Relaxed structures from a DFT study of one Al atom on free-standing monolayer 1H-MoS2 with one S vacancy in the upper face, at 2% biaxial tension

They can include metastable forms and reference structures, such as a clean host or a free molecule. Learned potentials proposed many of the starting structures, and made any amorphous part.

A slab (AlMo27S53, net moment 1 μB), relaxed in r2SCAN+rVV10:
81
Lattice="14.5613 8.407 0 -14.5613 8.407 0 0 0 17" pbc="T T F"
S -0.003 0.022 6.748
S 1.62 2.85 6.734
S -1.627 2.85 6.734
S -11.304 8.422 6.734
S 11.297 8.422 6.734
S -1.641 14.017 6.734
S 1.634 14.016 6.733
S -4.859 2.825 6.78
S 4.852 2.826 6.78
S -9.703 5.623 6.777
S -6.472 5.627 6.784
S -3.242 5.632 6.78
S -0.003 5.636 6.777
S 3.235 5.632 6.78
S 6.466 5.627 6.784
S 9.696 5.623 6.778
S -8.087 8.43 6.78
S -4.857 8.43 6.788
S -1.623 8.432 6.784
S 1.616 8.432 6.784
S 4.85 8.429 6.788
S 8.08 8.43 6.781
S -6.477 11.23 6.784
S -3.242 11.227 6.781
S -0.004 11.23 6.78
S 3.235 11.227 6.78
S 6.47 11.229 6.784
Mo -1.638 0.966 8.234
Mo 1.631 0.965 8.235
Mo -0.003 14.949 8.234
Mo -0.003 3.748 8.294
Mo -6.474 3.758 8.319
Mo -3.234 3.757 8.308
Mo 3.227 3.757 8.308
Mo 6.468 3.759 8.32
Mo -11.338 6.567 8.294
Mo -8.092 6.562 8.317
Mo -4.856 6.56 8.323
Mo -1.622 6.562 8.317
Mo 1.616 6.562 8.317
Mo 4.849 6.56 8.323
Mo 8.085 6.562 8.317
Mo 11.331 6.567 8.294
Mo -9.715 9.36 8.308
Mo -6.477 9.363 8.323
Mo -3.239 9.365 8.323
Mo -0.003 9.364 8.319
Mo 3.232 9.365 8.323
Mo 6.47 9.363 8.323
Mo 9.708 9.36 8.308
Mo -4.857 12.165 8.317
Mo -1.622 12.172 8.308
Mo 1.616 12.171 8.308
Mo 4.85 12.165 8.317
S -4.85 2.821 9.846
S -1.597 2.788 9.826
S 1.59 2.787 9.826
S 4.843 2.82 9.846
S -9.722 5.634 9.842
S -0.003 5.614 9.842
S 9.716 5.634 9.842
S -11.374 8.426 9.827
S 11.367 8.427 9.827
S -0.003 11.24 9.846
S -1.601 14.075 9.827
S 1.595 14.074 9.826
S -6.476 5.626 9.857
S -3.234 5.62 9.853
S 3.227 5.619 9.853
S 6.469 5.626 9.857
S -8.102 8.429 9.854
S -4.857 8.429 9.859
S -1.62 8.429 9.857
S 1.613 8.429 9.857
S 4.85 8.429 9.859
S 8.095 8.429 9.854
S -6.475 11.233 9.857
S -3.235 11.24 9.854
S 3.228 11.24 9.853
S 6.468 11.234 9.857
Al -0.009 0.023 10.267

A slab (AlMo27S53, net moment 1 μB), relaxed in r2SCAN+rVV10:
81
Lattice="14.5613 8.407 0 -14.5613 8.407 0 0 0 17" pbc="T T F"
Al -0.021 14.991 6.058
S -0.013 0.023 7.805
S -4.866 2.814 7.847
S -1.64 2.842 7.783
S 1.636 2.801 7.81
S -9.684 5.606 7.84
S 0.002 5.608 7.848
S 9.686 5.606 7.849
S -11.303 8.434 7.796
S 11.276 8.414 7.786
S 0.002 11.183 7.834
S 3.247 11.19 7.846
S -1.654 13.996 7.777
S 1.662 13.977 7.757
S 4.86 2.809 7.863
S -6.465 5.612 7.858
S -3.241 5.619 7.851
S 3.238 5.6 7.863
S 6.463 5.603 7.868
S -8.08 8.417 7.857
S -4.855 8.412 7.866
S -1.621 8.403 7.857
S 1.622 8.397 7.857
S 4.852 8.398 7.867
S 8.07 8.408 7.854
S -6.473 11.213 7.868
S -3.244 11.201 7.851
S 6.471 11.208 7.857
Mo -1.647 0.972 9.265
Mo -11.33 6.561 9.339
Mo -12.949 9.321 9.307
Mo 0.047 14.933 9.261
Mo -6.474 3.742 9.391
Mo -3.232 3.741 9.372
Mo -0.001 3.711 9.353
Mo 3.228 3.723 9.389
Mo 6.47 3.738 9.406
Mo -8.085 6.546 9.389
Mo -4.851 6.543 9.399
Mo -1.619 6.535 9.389
Mo 1.617 6.53 9.394
Mo 4.847 6.533 9.407
Mo 8.084 6.543 9.395
Mo 11.324 6.566 9.352
Mo -9.713 9.343 9.383
Mo -6.472 9.346 9.404
Mo -3.233 9.345 9.397
Mo 0.002 9.335 9.387
Mo 3.234 9.337 9.396
Mo 6.467 9.342 9.399
Mo 9.703 9.347 9.371
Mo -1.604 12.143 9.361
Mo 1.617 12.139 9.36
Mo 4.849 12.148 9.383
Mo -4.849 12.152 9.393
S -1.562 14.082 10.844
S -1.588 2.748 10.881
S 1.57 2.726 10.889
S -4.845 2.801 10.914
S -9.728 5.624 10.902
S -6.474 5.608 10.932
S -3.229 5.594 10.928
S -0.002 5.572 10.91
S 3.222 5.587 10.936
S 6.472 5.606 10.942
S 9.729 5.627 10.914
S -11.397 8.397 10.885
S -8.102 8.408 10.932
S -4.849 8.412 10.938
S -1.613 8.404 10.929
S 1.613 8.402 10.931
S 4.849 8.407 10.939
S 8.099 8.413 10.928
S 11.389 8.426 10.868
S -9.72 11.2 10.932
S -6.464 11.217 10.938
S -3.214 11.229 10.921
S 0.004 11.225 10.906
S 3.223 11.223 10.918
S 6.465 11.219 10.928
S 1.602 14.069 10.864

A slab (AlMo27S53, net moment 1 μB), relaxed in r2SCAN+rVV10:
81
Lattice="14.5613 8.407 0 -14.5613 8.407 0 0 0 17" pbc="T T F"
Al 13.002 7.506 6.046
S 0.013 0.009 7.805
S -1.631 2.849 7.784
S 1.644 2.806 7.822
S 9.683 5.591 7.85
S -11.31 8.429 7.822
S 11.286 8.408 7.778
S -1.637 13.978 7.778
S 1.651 13.978 7.784
S -4.87 2.819 7.856
S 4.859 2.806 7.878
S -9.695 5.605 7.859
S -6.472 5.612 7.874
S -3.242 5.618 7.864
S 0.006 5.616 7.859
S 3.241 5.604 7.876
S 6.464 5.602 7.881
S -8.088 8.412 7.876
S -4.86 8.406 7.882
S -1.62 8.404 7.872
S 1.624 8.403 7.874
S 4.849 8.402 7.882
S 8.066 8.41 7.863
S -6.478 11.204 7.881
S -3.245 11.188 7.864
S 0.006 11.188 7.857
S 3.244 11.198 7.865
S 6.467 11.209 7.872
Mo 1.606 0.928 9.329
Mo -1.616 0.985 9.263
Mo 11.331 6.543 9.343
Mo 0.045 14.923 9.263
Mo -6.475 3.741 9.404
Mo -3.231 3.736 9.38
Mo 0.004 3.717 9.36
Mo 3.231 3.728 9.403
Mo 6.47 3.736 9.419
Mo -8.092 6.543 9.408
Mo -4.854 6.538 9.414
Mo -1.618 6.534 9.402
Mo 1.62 6.535 9.408
Mo 4.85 6.536 9.42
Mo 8.09 6.543 9.402
Mo -11.341 6.553 9.361
Mo -9.718 9.342 9.403
Mo -6.476 9.34 9.42
Mo -3.237 9.338 9.412
Mo 0.002 9.337 9.404
Mo 3.234 9.342 9.414
Mo 6.468 9.343 9.412
Mo 9.7 9.351 9.38
Mo -4.85 12.142 9.402
Mo -1.613 12.133 9.381
Mo 1.62 12.149 9.381
Mo 4.849 12.147 9.402
S -1.579 2.745 10.886
S 1.571 2.737 10.905
S -4.843 2.797 10.924
S 4.842 2.796 10.948
S -9.734 5.621 10.922
S -6.476 5.604 10.947
S -3.228 5.588 10.938
S 0 5.574 10.922
S 9.738 5.623 10.916
S -11.405 8.4 10.905
S -1.614 8.4 10.944
S 1.615 8.404 10.948
S 8.106 8.414 10.937
S 11.403 8.421 10.851
S -3.222 11.221 10.938
S 0.001 11.223 10.925
S 3.225 11.225 10.938
S 6.468 11.216 10.943
S -1.567 14.073 10.852
S 1.588 14.075 10.886
S 3.225 5.591 10.95
S 6.479 5.609 10.952
S -8.107 8.405 10.95
S -4.853 8.405 10.954
S 4.852 8.409 10.954
S -6.465 11.214 10.952

A slab (AlMo27S53, net moment 1 μB), relaxed in r2SCAN+rVV10:
81
Lattice="14.5613 8.407 0 -14.5613 8.407 0 0 0 17" pbc="T T F"
Al 0.005 1.796 6.048
S -1.64 2.838 7.775
S 1.637 2.836 7.779
S -0.002 5.632 7.849
S -11.281 8.396 7.782
S 11.278 8.396 7.782
S -1.608 13.988 7.821
S 1.607 13.987 7.82
S -0.001 16.797 7.808
S -6.474 5.608 7.87
S -3.251 5.623 7.862
S 3.248 5.622 7.862
S 6.472 5.608 7.87
S -8.076 8.406 7.863
S -4.852 8.414 7.88
S -1.621 8.415 7.879
S 1.618 8.415 7.879
S 4.85 8.413 7.88
S 8.073 8.406 7.862
S -9.687 11.215 7.855
S -6.466 11.207 7.872
S -3.234 11.206 7.875
S -0.001 11.204 7.877
S 3.232 11.205 7.874
S 6.464 11.206 7.872
S 9.684 11.215 7.855
S -4.86 14.001 7.857
S 4.859 14.001 7.856
Mo -0.002 3.73 9.342
Mo -12.901 9.312 9.264
Mo 12.899 9.317 9.261
Mo 0.001 14.958 9.328
Mo -3.249 3.739 9.379
Mo 3.247 3.738 9.38
Mo -8.095 6.541 9.4
Mo -4.858 6.542 9.41
Mo -1.622 6.537 9.401
Mo 1.62 6.536 9.401
Mo 4.855 6.541 9.41
Mo 8.093 6.541 9.4
Mo -9.711 9.337 9.379
Mo -6.474 9.342 9.412
Mo -3.236 9.346 9.418
Mo -0.001 9.343 9.417
Mo 3.233 9.345 9.418
Mo 6.471 9.342 9.412
Mo 9.709 9.337 9.379
Mo -8.085 12.144 9.402
Mo -4.85 12.144 9.406
Mo 4.848 12.144 9.405
Mo 8.083 12.144 9.402
Mo -1.614 12.153 9.401
Mo 1.612 12.152 9.401
Mo -3.217 14.953 9.359
Mo 3.216 14.952 9.358
S -1.593 2.73 10.851
S 1.589 2.728 10.851
S 4.842 2.795 10.923
S -9.735 5.619 10.92
S -6.481 5.605 10.941
S -3.235 5.588 10.936
S -0.002 5.57 10.915
S 3.232 5.587 10.936
S 6.478 5.605 10.942
S 9.733 5.62 10.921
S -11.394 8.401 10.885
S -8.109 8.408 10.936
S 8.106 8.408 10.936
S 11.393 8.403 10.884
S -6.471 11.214 10.946
S -3.23 11.225 10.948
S -0.001 11.223 10.946
S 3.228 11.225 10.948
S 6.469 11.214 10.945
S 9.716 11.202 10.923
S -1.585 14.084 10.903
S 1.585 14.083 10.903
S -4.857 8.408 10.952
S -1.618 8.4 10.95
S 1.616 8.399 10.95
S 4.854 8.407 10.952

A slab (AlMo27S53, net moment 1 μB), relaxed in r2SCAN+rVV10:
81
Lattice="14.5613 8.407 0 -14.5613 8.407 0 0 0 17" pbc="T T F"
S -1.629 2.864 6.936
S -11.276 8.391 6.932
S 11.268 8.385 6.938
S 1.657 13.974 6.931
S -4.866 2.808 6.959
S 1.623 2.819 6.96
S 4.856 2.804 6.979
S -9.693 5.595 6.961
S -6.467 5.61 6.96
S -3.241 5.628 6.961
S 0 5.606 6.98
S 3.235 5.602 6.976
S 6.468 5.6 6.974
S 9.706 5.603 6.981
S -8.071 8.41 6.964
S -4.849 8.418 6.971
S -1.617 8.412 6.974
S 1.615 8.4 6.974
S 4.847 8.395 6.971
S 8.067 8.399 6.962
S -6.468 11.214 6.975
S -3.236 11.21 6.976
S -0.002 11.204 6.978
S 3.243 11.19 6.963
S 6.469 11.201 6.96
S -1.631 13.998 6.96
S -0.004 0.001 7.067
Mo -1.742 1.007 8.46
Mo -6.479 3.74 8.495
Mo -0.015 3.735 8.511
Mo 3.235 3.74 8.514
Mo -3.25 3.764 8.492
Mo -8.079 6.539 8.498
Mo -4.855 6.548 8.503
Mo -1.623 6.546 8.508
Mo 1.619 6.537 8.515
Mo 4.851 6.533 8.514
Mo 8.081 6.539 8.509
Mo 11.32 6.551 8.512
Mo -12.84 9.345 8.475
Mo -9.688 9.331 8.503
Mo -6.465 9.345 8.509
Mo -3.234 9.345 8.514
Mo 0.001 9.337 8.512
Mo 3.236 9.332 8.509
Mo 6.463 9.336 8.504
Mo 9.677 9.339 8.493
Mo -8.086 12.143 8.513
Mo -4.852 12.142 8.515
Mo -1.622 12.14 8.513
Mo 1.636 12.129 8.502
Mo 4.859 12.132 8.498
Mo 0.049 14.85 8.475
Mo 3.247 14.937 8.491
S -4.868 2.81 10.026
S -1.648 2.826 10.046
S 1.61 2.779 10.042
S -9.697 5.598 10.029
S -6.471 5.604 10.037
S -3.244 5.616 10.042
S -0.006 5.604 10.044
S 9.705 5.609 10.045
S -11.3 8.384 10.044
S -8.076 8.401 10.042
S -4.852 8.41 10.046
S -1.617 8.408 10.05
S 4.852 8.403 10.047
S 8.076 8.407 10.043
S 11.292 8.421 10.046
S -9.703 11.204 10.043
S 0.006 11.206 10.043
S 3.248 11.199 10.042
S 6.472 11.208 10.037
S -1.601 14.027 10.043
S 1.651 13.997 10.045
S 3.234 5.603 10.054
S 6.47 5.602 10.05
S 1.618 8.404 10.05
Al 14.457 8.458 10.069
S -6.47 11.209 10.051
S -3.236 11.21 10.054

A slab (AlMo27S53, net moment 1 μB), relaxed in r2SCAN+rVV10:
81
Lattice="14.5613 8.407 0 -14.5613 8.407 0 0 0 17" pbc="T T F"
S -2.126 13.704 6.517
S 1.637 2.946 7.047
S 11.226 8.491 7.001
S -1.674 2.869 7.083
S 9.533 5.568 7.069
S 8.032 8.4 7.143
S -3.325 11.091 7.112
S 0.048 11.146 7.123
S 0.011 0.093 7.211
S -4.889 2.837 7.156
S -9.622 5.558 7.204
S -6.464 5.607 7.213
S -3.264 5.627 7.174
S -0.024 5.642 7.152
S 3.236 5.636 7.171
S 6.416 5.569 7.178
S -11.279 8.367 7.228
S -8.122 8.408 7.245
S -4.907 8.385 7.207
S -1.655 8.392 7.168
S 1.619 8.397 7.174
S 4.851 8.393 7.18
S -9.719 11.172 7.214
S -6.529 11.167 7.191
S 3.261 11.186 7.207
S 6.473 11.197 7.201
S 1.623 14.045 7.429
Al -0.56 14.736 7.432
Mo 11.224 6.581 8.437
Mo -1.709 1 8.547
Mo -1.642 12.075 8.52
Mo 1.632 1.146 8.61
Mo -0.019 3.748 8.648
Mo 9.678 9.342 8.643
Mo 6.446 3.723 8.74
Mo -3.245 3.751 8.689
Mo 3.223 3.775 8.699
Mo -4.854 6.534 8.748
Mo -1.641 6.541 8.707
Mo 1.604 6.54 8.705
Mo 4.842 6.535 8.724
Mo 8.044 6.523 8.678
Mo -3.275 9.318 8.713
Mo -0.025 9.322 8.691
Mo 3.249 9.311 8.724
Mo 6.467 9.32 8.718
Mo -4.88 12.136 8.662
Mo 8.093 12.134 8.733
Mo -8.057 6.522 8.77
Mo -9.748 9.325 8.775
Mo -6.496 9.332 8.764
Mo 1.627 12.018 8.767
Mo 4.886 12.114 8.761
Mo 3.421 14.829 8.815
Mo 0.861 15.601 9.282
S -1.312 14.275 9.626
S 9.771 5.64 10.129
S 11.353 8.368 10.088
S -1.605 2.748 10.177
S 1.575 2.861 10.224
S -0.023 5.589 10.22
S -1.637 8.403 10.243
S 1.592 8.397 10.242
S 8.107 8.385 10.22
S -0.092 11.207 10.199
S 9.724 11.176 10.226
S -3.209 11.263 10.168
S 4.81 2.81 10.275
S -6.436 5.582 10.294
S -3.225 5.586 10.261
S 3.215 5.619 10.255
S 6.467 5.601 10.26
S -11.588 8.361 10.268
S -8.118 8.406 10.312
S -4.861 8.407 10.289
S 4.859 8.386 10.267
S 3.255 11.128 10.289
S -6.46 11.232 10.26
S 6.501 11.165 10.278
S -9.576 5.544 10.354
S 1.885 13.821 10.483

A slab (AlMo27S53, net moment 1 μB), relaxed in r2SCAN+rVV10:
81
Lattice="14.5613 8.407 0 -14.5613 8.407 0 0 0 17" pbc="T T F"
S 1.637 3.2 6.794
S 0.076 0.336 6.886
S 4.838 2.811 7.009
S -1.658 2.9 6.954
S 9.604 5.545 7.028
S -3.269 5.612 7.04
S 6.442 5.61 7.034
S -0.042 5.757 6.993
S 3.261 5.752 7
S -11.402 8.347 7.014
S -8.15 8.377 7.047
S -1.677 8.421 7.046
S 11.359 8.366 7.012
S 1.616 8.462 7.046
S -3.355 11.096 7.033
S -6.535 11.162 7.04
S 9.72 11.179 7.049
S -1.859 13.818 6.966
S 4.993 13.883 6.997
S -6.458 5.559 7.061
S -4.932 8.355 7.05
S 8.114 8.392 7.051
S 4.873 8.451 7.053
S -0.04 11.153 7.058
S 3.232 11.206 7.079
S 6.515 11.159 7.065
S 1.682 13.982 7.067
Mo 1.645 1.482 8.348
Mo -1.54 1.055 8.43
Mo -0.011 3.88 8.478
Mo 3.251 3.885 8.506
Mo -9.775 9.345 8.547
Mo 1.287 15.932 8.522
Mo -3.231 3.742 8.569
Mo 6.426 3.729 8.564
Mo -8.075 6.49 8.597
Mo -4.874 6.507 8.597
Mo 8.053 6.516 8.578
Mo -1.66 6.573 8.571
Mo 1.61 6.606 8.557
Mo 4.857 6.592 8.577
Mo -6.543 9.3 8.588
Mo -3.332 9.28 8.593
Mo -0.037 9.322 8.594
Mo 6.508 9.318 8.603
Mo 9.756 9.31 8.573
Mo 3.246 9.353 8.603
Mo -1.752 11.95 8.592
Mo -4.934 12.083 8.581
Mo 1.571 12.071 8.615
Mo 4.914 12.09 8.612
Mo 8.119 12.1 8.603
Al -0.388 14.187 8.606
Mo 3.491 14.735 8.59
Mo -3.357 14.866 8.554
S -1.529 2.808 10.042
S -11.566 8.428 10.017
S 11.489 8.378 10.025
S 4.79 2.814 10.072
S 1.588 3.027 10.066
S -6.455 5.564 10.141
S -3.237 5.589 10.122
S 6.437 5.596 10.113
S 9.619 5.559 10.113
S -0.025 5.673 10.08
S 3.235 5.684 10.097
S -8.187 8.398 10.111
S -4.936 8.359 10.139
S -1.674 8.395 10.128
S 1.608 8.42 10.126
S 4.871 8.422 10.14
S 8.14 8.377 10.124
S -3.364 11.101 10.145
S -0.056 11.142 10.147
S -6.551 11.175 10.117
S 3.231 11.198 10.147
S 9.756 11.166 10.122
S 1.659 14.049 10.123
S 6.524 11.154 10.152
S -1.886 13.825 10.202
S 4.983 13.905 10.206

A slab (AlMo27S53, net moment 1 μB), relaxed in r2SCAN+rVV10:
81
Lattice="14.5613 8.407 0 -14.5613 8.407 0 0 0 17" pbc="T T F"
S 2.152 13.656 6.616
Al 0.399 14.846 6.652
S -0.032 0.158 7.135
S -11.263 8.444 7.109
S 1.619 2.871 7.201
S -9.574 5.586 7.201
S -8.045 8.424 7.247
S 11.22 8.452 7.242
S 3.299 11.098 7.234
S -0.028 11.169 7.225
S -4.877 2.827 7.305
S -1.681 2.838 7.254
S 4.862 2.838 7.251
S -6.437 5.61 7.29
S -3.247 5.619 7.303
S -0.021 5.606 7.287
S 3.227 5.621 7.286
S 6.449 5.615 7.298
S 9.66 5.624 7.285
S -4.847 8.415 7.297
S -1.637 8.399 7.292
S 1.611 8.383 7.285
S 4.853 8.386 7.303
S 8.051 8.417 7.304
S -6.466 11.228 7.289
S -3.246 11.22 7.287
S 6.494 11.193 7.281
S -1.614 14.074 7.317
Mo -11.298 6.539 8.586
Mo -12.9 9.334 8.622
Mo -9.706 9.346 8.737
Mo 12.853 9.314 8.726
Mo 1.637 12.115 8.657
Mo -0.02 3.709 8.787
Mo 3.224 3.735 8.787
Mo 6.463 3.741 8.818
Mo -6.484 3.751 8.837
Mo -3.256 3.751 8.832
Mo -1.627 6.539 8.836
Mo 1.602 6.526 8.827
Mo 4.835 6.533 8.843
Mo 8.057 6.548 8.837
Mo -8.07 6.555 8.79
Mo -4.851 6.553 8.844
Mo 11.256 6.6 8.807
Mo -0.005 9.342 8.801
Mo 3.233 9.319 8.824
Mo 6.451 9.344 8.844
Mo -6.468 9.355 8.819
Mo -3.24 9.357 8.831
Mo 9.667 9.363 8.833
Mo -1.604 12.136 8.797
Mo 4.86 12.141 8.771
Mo -4.854 12.168 8.827
Mo -0.216 15.298 8.982
S 1.564 14.119 10.08
S -9.774 5.645 10.246
S -11.384 8.35 10.192
S -1.608 2.721 10.319
S 1.586 2.689 10.267
S -8.123 8.423 10.323
S -9.735 11.181 10.319
S 0.052 11.254 10.286
S 3.194 11.254 10.289
S -4.872 2.822 10.378
S -6.492 5.627 10.367
S -3.235 5.609 10.384
S -0.011 5.564 10.351
S 3.208 5.574 10.363
S 6.45 5.594 10.375
S 9.686 5.633 10.364
S -4.858 8.429 10.372
S -1.613 8.424 10.361
S 1.596 8.405 10.358
S 4.831 8.406 10.383
S 8.065 8.416 10.383
S 11.332 8.429 10.357
S -6.476 11.222 10.358
S -3.214 11.238 10.357
S 6.436 11.234 10.358
S -1.68 14.068 10.376

A slab (AlMo27S53, net moment 1 μB), relaxed in r2SCAN+rVV10:
81
Lattice="14.5613 8.407 0 -14.5613 8.407 0 0 0 17" pbc="T T F"
S -0.227 16.603 6.789
S 11.229 8.358 6.942
S -1.756 13.872 6.903
S -1.585 2.778 7.007
S 1.666 3.108 7.019
S -6.434 5.532 7.049
S -3.231 5.562 7.046
S -0.014 5.697 7.05
S 3.229 5.908 6.979
S -7.969 8.265 6.993
S -1.655 8.409 7.035
S 8.058 8.387 7.037
S 1.581 8.519 7.035
S 4.866 8.494 7.049
S -3.33 11.148 7.018
S -0.064 11.199 7.021
S 3.235 11.219 7.039
S 6.488 11.213 7.046
S 9.727 11.168 7.04
S 1.599 13.906 6.965
S -4.942 13.957 7.011
S 4.694 2.73 7.136
S 6.419 5.582 7.055
S -11.293 8.354 7.07
S -4.854 8.35 7.051
S -6.564 11.167 7.052
S 4.853 13.977 7.056
Mo 12.853 9.213 8.433
Mo -0.145 14.742 8.413
Mo -1.719 12.097 8.54
Mo -3.282 14.892 8.498
Mo 2.845 1.778 8.632
Mo -3.208 3.678 8.569
Mo 6.402 3.714 8.595
Mo -0.014 3.824 8.563
Mo 3.186 4.226 8.602
Mo -8.035 6.458 8.596
Mo -4.839 6.481 8.591
Mo 8.046 6.516 8.569
Mo -1.643 6.559 8.58
Mo 1.602 6.704 8.588
Mo 4.857 6.654 8.593
Al -13.567 8.552 8.641
Mo -9.469 9.075 8.608
Mo -6.466 9.278 8.592
Mo -3.268 9.314 8.579
Mo 9.698 9.29 8.562
Mo -0.055 9.376 8.574
Mo 3.22 9.399 8.589
Mo 6.485 9.369 8.588
Mo -4.926 12.097 8.564
Mo 1.573 12.117 8.556
Mo 4.859 12.129 8.588
Mo 8.12 12.096 8.589
Mo 3.167 14.844 8.566
S -1.548 2.654 10.036
S 4.707 2.737 10.086
S -6.429 5.525 10.138
S -3.216 5.546 10.118
S 6.442 5.593 10.117
S -0.025 5.681 10.106
S -11.263 8.32 10.147
S 11.356 8.322 10.053
S -4.841 8.358 10.127
S -1.651 8.416 10.122
S 8.09 8.38 10.113
S 1.569 8.528 10.134
S 4.868 8.499 10.134
S 9.748 11.147 10.111
S -6.536 11.182 10.115
S -3.308 11.183 10.107
S -0.076 11.227 10.097
S 3.21 11.242 10.121
S 6.488 11.211 10.133
S -4.883 13.983 10.076
S -1.692 13.986 10.051
S 1.495 13.988 10.06
S 4.828 13.976 10.117
S 1.645 3.143 10.181
S 3.228 5.921 10.211
S -7.953 8.263 10.206
